Relaxed structures: AlAs0.6875P0.3125/GaP on Al0.125Ga0.875P(001)

Each layer is strained to the substrate's lattice, and an alloy is one quasirandom cell.

Bulk AlAs0.6875P0.3125, strained in its (001) plane (16 Al, 11 As and 5 P atoms), relaxed in r2SCAN+rVV10:
32
Lattice="7.6919 0 0 0 7.6919 0 0 0 11.5083" pbc="T T T"
Al 3.849 3.848 0.645
Al 7.69 3.887 0.682
Al 3.893 7.69 0.674
Al 7.645 7.651 0.711
As 1.933 3.852 2.122
As 5.76 3.851 2.125
As 1.932 7.686 2.121
P 5.76 7.685 2.121
Al 5.769 1.881 3.539
Al 5.763 5.81 3.547
Al 1.923 1.927 3.585
Al 1.929 5.764 3.593
As 3.861 1.927 5.035
As 7.676 1.927 5.035
As 3.861 5.765 5.035
As 7.676 5.765 5.035
Al 7.69 0 6.492
Al 7.644 3.846 6.523
Al 3.893 3.852 6.515
Al 3.848 7.686 6.484
As 1.928 3.856 7.946
P 5.762 3.856 7.948
As 1.929 7.683 7.947
As 5.763 7.683 7.949
Al 1.965 1.919 9.396
Al 5.728 1.964 9.351
Al 5.767 5.729 9.388
Al 1.925 5.773 9.433
P 3.862 1.92 10.79
As 7.677 1.919 10.789
P 3.861 5.772 10.789
P 7.677 5.773 10.787

A superlattice of the two layers (24 Al, 18 As, 24 Ga and 30 P atoms), relaxed in r2SCAN:
96
Lattice="7.6919 0 0 0 7.6919 0 0 0 33.5622" pbc="T T T"
Al 3.882 0.001 0.729
Al 7.655 0 0.729
Al 3.848 3.845 0.682
Al 7.69 3.847 0.682
P 5.77 0.002 2.142
As 1.922 3.844 2.139
As 5.77 3.844 2.141
As 1.922 0.002 2.16
Al 1.922 1.933 3.615
Al 5.77 1.882 3.562
Al 1.919 5.759 3.607
Al 5.773 5.809 3.555
As 3.863 5.763 5.035
As 3.863 1.929 5.053
As 7.675 1.929 5.056
As 7.675 5.763 5.052
Al 7.643 3.847 6.537
Al 3.894 3.856 6.523
Al 3.847 7.682 6.489
Al 7.69 7.691 6.503
As 1.93 3.856 7.951
P 5.761 3.857 7.955
As 1.93 7.681 7.952
As 5.762 7.682 7.953
Al 5.728 1.963 9.35
Al 1.965 1.919 9.396
Al 5.767 5.729 9.389
Al 1.924 5.772 9.435
P 3.863 1.922 10.786
As 7.676 1.921 10.786
P 3.861 5.769 10.785
P 7.676 5.77 10.784
Al 3.849 3.847 12.148
Al 7.689 3.888 12.187
Al 3.895 7.69 12.169
Al 7.643 7.65 12.208
As 1.934 3.853 13.624
As 5.758 3.853 13.629
As 1.933 7.684 13.603
P 5.758 7.683 13.618
Al 5.768 1.878 15.034
Al 5.758 5.813 15.049
Al 1.923 1.916 15.068
Al 1.934 5.776 15.083
As 3.855 1.913 16.513
As 7.683 1.913 16.511
As 3.855 5.779 16.533
As 7.683 5.778 16.513
Ga 0 0 17.984
Ga 3.846 0.005 17.992
Ga 3.856 3.841 17.974
Ga 7.683 3.845 17.967
P 1.921 0.002 19.34
P 5.771 0.002 19.342
P 1.922 3.844 19.32
P 5.771 3.844 19.337
Ga 1.922 1.927 20.691
Ga 5.771 1.924 20.697
Ga 1.923 5.765 20.688
Ga 5.77 5.768 20.693
P 3.845 1.925 22.048
P 0.001 5.767 22.048
P 3.845 5.767 22.047
P 0.001 1.925 22.051
Ga 0.001 -0.001 23.404
Ga 3.845 0 23.403
Ga 0 3.847 23.406
Ga 3.846 3.846 23.405
P 1.923 0 24.761
P 5.769 0 24.761
P 1.923 3.846 24.761
P 5.769 3.846 24.761
Ga 1.923 1.924 26.116
Ga 5.769 1.924 26.117
Ga 1.923 5.769 26.116
Ga 5.769 5.768 26.117
P 0.001 1.925 27.473
P 3.845 1.925 27.473
P 0.001 5.767 27.473
P 3.845 5.767 27.474
Ga 0 0 28.825
Ga 3.846 0.001 28.825
Ga 0.004 3.846 28.833
Ga 3.842 3.846 28.834
P 1.923 0.001 30.18
P 5.769 0 30.178
P 1.923 3.846 30.2
P 5.769 3.846 30.184
Ga 1.921 1.912 31.549
Ga 5.771 1.921 31.535
Ga 1.924 5.78 31.546
Ga 5.768 5.772 31.534
P 3.853 1.911 32.906
P 7.685 1.912 32.907
P 3.852 5.781 32.908
P 7.685 5.781 32.906
